Relaxed structures from a DFT study of N2O adsorbed on hydroxylated bixbyite In2O3(111), with 3.4 bridging OH per nm²

They can include metastable forms and reference structures, such as a clean host or a free molecule. Learned potentials proposed many of the starting structures, and made any amorphous part.

A slab (H12In48N2O79), relaxed in r2SCAN+rVV10 with the first 49 atoms held:
141
Lattice="14.3236 0 0 -7.1618 12.4046 0 0 0 28" pbc="T T F"
H 4.276 0.312 5.001
H 11.913 3.546 5
H 5.291 8.563 5
H 0.086 6.326 5.257
H -1.729 9.163 5.256
H 1.632 9.319 5.257
O 4.125 0.157 5.938
O 12.12 3.493 5.937
O 5.232 8.755 5.94
O -0.043 6.332 6.211
O 1.694 9.202 6.211
O -1.659 9.272 6.21
O 3.449 5.996 6.622
O -3.696 6.417 6.621
O 0.241 12.394 6.621
O 8.838 3.029 6.812
O 5.363 3.233 6.812
O 7.277 6.14 6.812
O 10.528 0.131 6.859
O 2.008 3.218 6.858
O 8.942 9.053 6.859
In -1.904 5.331 7.169
In 3.492 8.091 7.17
In -1.595 11.385 7.169
In 3.666 1.933 7.328
In 7.031 1.986 7.265
In 10.812 2.209 7.328
In 9.084 5.096 7.264
In 5.364 5.319 7.264
In 7 8.26 7.328
In -0.003 8.269 7.389
In 1.7 5.216 7.525
In -3.497 8.32 7.525
In 1.79 11.269 7.525
In 0.347 2.245 7.673
In -5.394 10.978 7.673
In 5.04 11.583 7.672
O 1.87 0.644 7.817
O 12.826 1.298 7.816
O 6.782 10.46 7.818
O -0.257 4.351 8.133
O 3.517 10.007 8.134
O -3.268 10.448 8.133
O 5.279 0.783 8.196
O 11.002 4.181 8.196
O 5.197 7.437 8.195
O -1.653 7.294 8.305
O 1.667 7.327 8.305
O -0.021 10.185 8.306
O 7.312 2.25 9.326
O 5.449 4.945 9.327
O 8.719 5.215 9.327
O 10.551 1.844 9.523
O 3.479 2.342 9.525
O 7.447 8.218 9.526
O 1.941 4.879 9.689
O -3.906 8.28 9.69
O 1.959 11.644 9.69
O 0.29 2.019 9.848
O -5.56 11.139 9.848
O 5.258 11.646 9.849
In 2.056 0.872 10.169
In 5.414 1.283 10.205
In 12.534 1.345 10.168
In 10.503 4.052 10.205
In 5.562 7.073 10.205
In 6.885 10.187 10.168
In 0 4.137 10.313
In -3.58 10.332 10.314
In 3.569 10.336 10.318
In 7.16 4.137 10.365
In 8.759 1.201 10.455
In 3.819 4.216 10.459
In 1.785 6.921 10.451
In 8.903 6.989 10.462
In -2.057 7.394 10.455
In 0.267 10.491 10.457
O -0.294 6.249 10.774
O 1.887 9.021 10.77
O -1.603 9.531 10.776
O -1.934 3.385 10.948
O 5.189 9.041 10.948
O -3.265 12.384 10.947
O 6.875 0.051 11.129
O 10.844 5.933 11.133
O 3.764 6.422 11.127
O 5.602 3.041 11.375
O 8.888 3.333 11.372
O 6.993 6.035 11.376
O 12.645 0.939 12.312
O 1.65 0.978 12.314
O 7.181 10.484 12.311
O 9.135 0.849 12.453
O 0.266 3.943 12.49
O 3.328 4.068 12.461
O 9.025 7.488 12.462
O -3.878 10.2 12.492
O 3.59 10.654 12.508
O 1.494 6.966 12.798
O -1.857 7.625 12.808
O 0.377 10.217 12.803
In 2.097 9.062 12.95
In -0.348 6.028 12.954
In -1.761 9.692 12.956
In -1.694 3.053 13.11
In 5.363 9.412 13.108
In -3.672 12.342 13.11
In 7.158 12.403 13.214
In 7.335 0.008 13.322
In 3.507 6.045 13.322
In 10.654 6.349 13.327
In 8.965 2.958 13.443
In 5.238 3.161 13.448
In 7.284 6.288 13.449
In 10.834 0.178 13.46
In 1.895 2.929 13.462
In 8.753 9.297 13.464
O -2.006 5.054 13.775
O 3.798 8.13 13.767
O -1.78 11.617 13.772
O 7.059 2.121 13.894
O 8.961 5.052 13.89
O 5.474 5.23 13.892
O 3.679 1.836 14.041
O 10.89 2.27 14.041
O 6.915 8.3 14.041
O 0.028 1.939 14.403
O -5.5 11.406 14.403
O 5.459 11.459 14.4
O 2.182 4.778 14.7
O -4.111 8.126 14.7
O 1.929 11.973 14.753
H -0.112 1.944 15.356
H 5.491 11.319 15.353
H -5.429 11.518 15.357
H 9.024 0.033 15.594
H 2.381 4.731 15.639
H -4.24 7.977 15.64
O 1.667 9.024 15.655
N 2.65 9.473 16.136
N 3.581 9.901 16.594

A slab (H12In48N2O79), relaxed in r2SCAN+rVV10 with the first 49 atoms held:
141
Lattice="14.3236 0 0 -7.1618 12.4046 0 0 0 28" pbc="T T F"
H 4.276 0.312 5.001
H 11.913 3.546 5
H 5.291 8.563 5
H 0.086 6.326 5.257
H -1.729 9.163 5.256
H 1.632 9.319 5.257
O 4.125 0.157 5.938
O 12.12 3.493 5.937
O 5.232 8.755 5.94
O -0.043 6.332 6.211
O 1.694 9.202 6.211
O -1.659 9.272 6.21
O 3.449 5.996 6.622
O -3.696 6.417 6.621
O 0.241 12.394 6.621
O 8.838 3.029 6.812
O 5.363 3.233 6.812
O 7.277 6.14 6.812
O 10.528 0.131 6.859
O 2.008 3.218 6.858
O 8.942 9.053 6.859
In -1.904 5.331 7.169
In 3.492 8.091 7.17
In -1.595 11.385 7.169
In 3.666 1.933 7.328
In 7.031 1.986 7.265
In 10.812 2.209 7.328
In 9.084 5.096 7.264
In 5.364 5.319 7.264
In 7 8.26 7.328
In -0.003 8.269 7.389
In 1.7 5.216 7.525
In -3.497 8.32 7.525
In 1.79 11.269 7.525
In 0.347 2.245 7.673
In -5.394 10.978 7.673
In 5.04 11.583 7.672
O 1.87 0.644 7.817
O 12.826 1.298 7.816
O 6.782 10.46 7.818
O -0.257 4.351 8.133
O 3.517 10.007 8.134
O -3.268 10.448 8.133
O 5.279 0.783 8.196
O 11.002 4.181 8.196
O 5.197 7.437 8.195
O -1.653 7.294 8.305
O 1.667 7.327 8.305
O -0.021 10.185 8.306
O 7.313 2.245 9.328
O 5.447 4.946 9.328
O 8.719 5.21 9.328
O 10.551 1.843 9.525
O 3.479 2.342 9.524
O 7.448 8.216 9.524
O 1.941 4.883 9.69
O -3.907 8.279 9.69
O 1.957 11.645 9.689
O 0.291 2.022 9.848
O -5.559 11.14 9.847
O 5.262 11.647 9.847
In 2.057 0.873 10.169
In 5.415 1.28 10.206
In 12.536 1.346 10.169
In 10.502 4.049 10.206
In 5.561 7.07 10.205
In 6.887 10.185 10.164
In 0.001 4.139 10.314
In -3.581 10.332 10.313
In 3.571 10.337 10.31
In 7.16 4.133 10.365
In 8.759 1.198 10.463
In 3.817 4.216 10.462
In 1.786 6.927 10.456
In 8.902 6.987 10.462
In -2.059 7.392 10.456
In 0.266 10.487 10.457
O -0.292 6.252 10.776
O 1.89 9.024 10.775
O -1.606 9.529 10.775
O -1.933 3.388 10.947
O 5.192 9.038 10.944
O -3.265 12.383 10.948
O 6.875 0.046 11.133
O 10.839 5.932 11.133
O 3.763 6.426 11.135
O 5.598 3.039 11.373
O 8.887 3.328 11.375
O 6.995 6.034 11.373
O 12.649 0.941 12.31
O 1.651 0.977 12.314
O 7.186 10.481 12.308
O 9.132 0.844 12.465
O 0.267 3.947 12.493
O 3.324 4.069 12.462
O 9.017 7.486 12.466
O -3.882 10.198 12.491
O 3.6 10.663 12.482
O 1.492 6.981 12.813
O -1.866 7.622 12.808
O 0.367 10.202 12.807
In -0.348 6.032 12.956
In 2.11 9.09 12.956
In -1.769 9.687 12.955
In -1.694 3.053 13.11
In 5.36 9.427 13.098
In -3.674 12.341 13.111
In 14.321 -0.001 13.212
In 7.33 0.002 13.328
In 3.501 6.05 13.329
In 10.65 6.345 13.328
In 8.962 2.95 13.448
In 5.235 3.16 13.446
In 7.282 6.284 13.446
In 10.836 0.173 13.466
In 1.894 2.931 13.466
In 8.747 9.296 13.464
O -2.006 5.055 13.775
O 3.789 8.146 13.787
O -1.785 11.611 13.776
O 7.052 2.117 13.89
O 8.958 5.047 13.889
O 5.471 5.229 13.876
O 3.677 1.835 14.042
O 10.891 2.267 14.039
O 6.901 8.298 14.047
O 0.03 1.94 14.402
O -5.504 11.401 14.405
O 5.461 11.464 14.382
O 2.189 4.782 14.706
O -4.121 8.123 14.701
O 1.928 11.895 14.696
H 5.485 11.254 15.324
H -0.114 1.94 15.354
H -5.438 11.514 15.359
H 2.413 4.731 15.639
H -4.236 7.984 15.646
H 1.871 12.067 15.64
O 5.067 7.05 16.389
N 5.123 8.219 16.468
N 5.178 9.34 16.559

A slab (H12In48N2O79), relaxed in r2SCAN+rVV10 with the first 49 atoms held:
141
Lattice="14.3236 0 0 -7.1618 12.4046 0 0 0 28" pbc="T T F"
H 4.276 0.312 5.001
H 11.913 3.546 5
H 5.291 8.563 5
H 0.086 6.326 5.257
H -1.729 9.163 5.256
H 1.632 9.319 5.257
O 4.125 0.157 5.938
O 12.12 3.493 5.937
O 5.232 8.755 5.94
O -0.043 6.332 6.211
O 1.694 9.202 6.211
O -1.659 9.272 6.21
O 3.449 5.996 6.622
O -3.696 6.417 6.621
O 0.241 12.394 6.621
O 8.838 3.029 6.812
O 5.363 3.233 6.812
O 7.277 6.14 6.812
O 10.528 0.131 6.859
O 2.008 3.218 6.858
O 8.942 9.053 6.859
In -1.904 5.331 7.169
In 3.492 8.091 7.17
In -1.595 11.385 7.169
In 3.666 1.933 7.328
In 7.031 1.986 7.265
In 10.812 2.209 7.328
In 9.084 5.096 7.264
In 5.364 5.319 7.264
In 7 8.26 7.328
In -0.003 8.269 7.389
In 1.7 5.216 7.525
In -3.497 8.32 7.525
In 1.79 11.269 7.525
In 0.347 2.245 7.673
In -5.394 10.978 7.673
In 5.04 11.583 7.672
O 1.87 0.644 7.817
O 12.826 1.298 7.816
O 6.782 10.46 7.818
O -0.257 4.351 8.133
O 3.517 10.007 8.134
O -3.268 10.448 8.133
O 5.279 0.783 8.196
O 11.002 4.181 8.196
O 5.197 7.437 8.195
O -1.653 7.294 8.305
O 1.667 7.327 8.305
O -0.021 10.185 8.306
O 7.313 2.245 9.328
O 5.447 4.946 9.327
O 8.718 5.212 9.327
O 10.551 1.843 9.524
O 3.479 2.342 9.524
O 7.447 8.217 9.525
O 1.941 4.882 9.69
O -3.906 8.279 9.689
O 1.958 11.645 9.69
O 0.29 2.02 9.847
O -5.56 11.139 9.848
O 5.261 11.647 9.848
In 2.056 0.873 10.167
In 5.415 1.281 10.206
In 12.535 1.345 10.168
In 10.502 4.05 10.206
In 5.561 7.071 10.206
In 6.885 10.185 10.168
In 0.001 4.137 10.314
In -3.58 10.331 10.311
In 3.572 10.337 10.314
In 7.16 4.135 10.364
In 8.76 1.199 10.461
In 3.817 4.216 10.461
In 1.785 6.926 10.455
In 8.902 6.988 10.462
In -2.058 7.392 10.455
In 0.266 10.488 10.455
O -0.293 6.25 10.774
O 1.89 9.026 10.776
O -1.604 9.53 10.774
O -1.934 3.386 10.947
O 5.19 9.037 10.947
O -3.266 12.383 10.948
O 6.873 0.046 11.134
O 10.842 5.931 11.132
O 3.762 6.422 11.132
O 5.596 3.043 11.37
O 8.887 3.33 11.373
O 6.993 6.033 11.375
O 12.646 0.942 12.313
O 1.651 0.984 12.312
O 7.179 10.484 12.309
O 9.134 0.846 12.46
O 0.267 3.943 12.492
O 3.327 4.067 12.465
O 9.023 7.487 12.464
O -3.878 10.194 12.486
O 3.605 10.663 12.493
O 1.489 6.978 12.807
O -1.862 7.621 12.806
O 0.367 10.205 12.81
In -0.348 6.029 12.954
In 2.107 9.087 12.955
In -1.768 9.687 12.954
In -1.694 3.053 13.11
In 5.36 9.412 13.109
In -3.684 12.336 13.106
In 14.319 0 13.21
In 7.332 0.006 13.326
In 3.499 6.051 13.327
In 10.652 6.347 13.327
In 8.964 2.954 13.446
In 5.236 3.167 13.443
In 7.283 6.287 13.448
In 10.832 0.176 13.467
In 1.896 2.928 13.467
In 8.75 9.297 13.464
O -2.006 5.054 13.775
O 3.783 8.14 13.774
O -1.787 11.612 13.781
O 7.052 2.123 13.874
O 8.959 5.05 13.89
O 5.468 5.236 13.89
O 10.89 2.268 14.041
O 6.91 8.3 14.039
O 3.688 1.83 14.051
O 0.032 1.939 14.405
O -5.507 11.404 14.385
O 5.46 11.462 14.402
O 2.181 4.776 14.701
O -4.108 8.131 14.696
O 1.919 11.912 14.706
H -5.366 11.537 15.328
H -0.103 1.942 15.358
H 5.526 11.338 15.355
H 2.367 4.743 15.644
H -4.228 7.995 15.64
H 1.841 12.148 15.635
O -3.391 12.121 16.432
N 4.845 0.206 16.472
N 5.867 0.667 16.526

A slab (H12In48N2O79), relaxed in r2SCAN+rVV10 with the first 49 atoms held:
141
Lattice="14.3236 0 0 -7.1618 12.4046 0 0 0 28" pbc="T T F"
H 4.276 0.312 5.001
H 11.913 3.546 5
H 5.291 8.563 5
H 0.086 6.326 5.257
H -1.729 9.163 5.256
H 1.632 9.319 5.257
O 4.125 0.157 5.938
O 12.12 3.493 5.937
O 5.232 8.755 5.94
O -0.043 6.332 6.211
O 1.694 9.202 6.211
O -1.659 9.272 6.21
O 3.449 5.996 6.622
O -3.696 6.417 6.621
O 0.241 12.394 6.621
O 8.838 3.029 6.812
O 5.363 3.233 6.812
O 7.277 6.14 6.812
O 10.528 0.131 6.859
O 2.008 3.218 6.858
O 8.942 9.053 6.859
In -1.904 5.331 7.169
In 3.492 8.091 7.17
In -1.595 11.385 7.169
In 3.666 1.933 7.328
In 7.031 1.986 7.265
In 10.812 2.209 7.328
In 9.084 5.096 7.264
In 5.364 5.319 7.264
In 7 8.26 7.328
In -0.003 8.269 7.389
In 1.7 5.216 7.525
In -3.497 8.32 7.525
In 1.79 11.269 7.525
In 0.347 2.245 7.673
In -5.394 10.978 7.673
In 5.04 11.583 7.672
O 1.87 0.644 7.817
O 12.826 1.298 7.816
O 6.782 10.46 7.818
O -0.257 4.351 8.133
O 3.517 10.007 8.134
O -3.268 10.448 8.133
O 5.279 0.783 8.196
O 11.002 4.181 8.196
O 5.197 7.437 8.195
O -1.653 7.294 8.305
O 1.667 7.327 8.305
O -0.021 10.185 8.306
O 7.312 2.247 9.328
O 5.443 4.945 9.328
O 8.715 5.208 9.326
O 10.551 1.843 9.525
O 3.478 2.341 9.526
O 7.446 8.217 9.523
O 1.939 4.883 9.69
O -3.907 8.28 9.69
O 1.961 11.647 9.689
O 0.29 2.021 9.848
O -5.558 11.136 9.85
O 5.263 11.647 9.848
In 2.055 0.87 10.168
In 5.412 1.281 10.206
In 12.536 1.345 10.169
In 10.5 4.048 10.205
In 5.558 7.071 10.205
In 6.887 10.184 10.168
In -0.001 4.139 10.314
In -3.578 10.329 10.318
In 3.575 10.337 10.313
In 7.156 4.133 10.365
In 8.758 1.201 10.46
In 3.814 4.216 10.462
In 1.782 6.927 10.455
In 8.9 6.985 10.455
In -2.061 7.391 10.456
In 0.271 10.491 10.452
O -0.295 6.251 10.776
O 1.893 9.027 10.774
O -1.599 9.529 10.77
O -1.935 3.385 10.947
O 5.193 9.038 10.948
O -3.268 12.379 10.947
O 6.875 0.05 11.128
O 10.837 5.929 11.128
O 3.759 6.426 11.133
O 5.595 3.04 11.376
O 8.885 3.331 11.376
O 6.988 6.031 11.372
O 12.647 0.941 12.314
O 1.649 0.978 12.311
O 7.183 10.483 12.313
O 9.132 0.849 12.461
O 0.263 3.948 12.493
O 3.322 4.072 12.463
O 9.016 7.488 12.453
O -3.864 10.188 12.508
O 3.609 10.665 12.491
O 1.482 6.984 12.809
O -1.881 7.623 12.802
O 0.377 10.216 12.799
In -1.739 9.691 12.95
In -0.356 6.035 12.957
In 2.11 9.09 12.954
In -1.696 3.055 13.11
In 5.36 9.412 13.11
In -3.676 12.345 13.108
In 14.322 -0.001 13.215
In 7.33 0.016 13.322
In 3.493 6.053 13.327
In 10.644 6.349 13.322
In 8.962 2.957 13.449
In 5.231 3.165 13.449
In 7.275 6.286 13.443
In 10.834 0.177 13.463
In 1.891 2.932 13.465
In 8.748 9.294 13.46
O -2.014 5.056 13.772
O 3.782 8.141 13.775
O -1.782 11.63 13.766
O 7.053 2.127 13.892
O 8.952 5.054 13.894
O 5.463 5.235 13.89
O 3.673 1.839 14.042
O 10.889 2.269 14.041
O 6.908 8.297 14.041
O 0.029 1.94 14.404
O -5.497 11.403 14.4
O 5.464 11.461 14.404
O 2.175 4.783 14.7
O 1.928 11.908 14.701
O -4.179 8.087 14.754
H -0.104 1.946 15.358
H 5.529 11.336 15.357
H -5.388 11.5 15.352
H 2.37 4.744 15.641
H 9.775 7.796 15.594
O -1.501 9.332 15.642
H 1.869 12.106 15.639
N -2.38 9.958 16.125
N -3.213 10.55 16.587
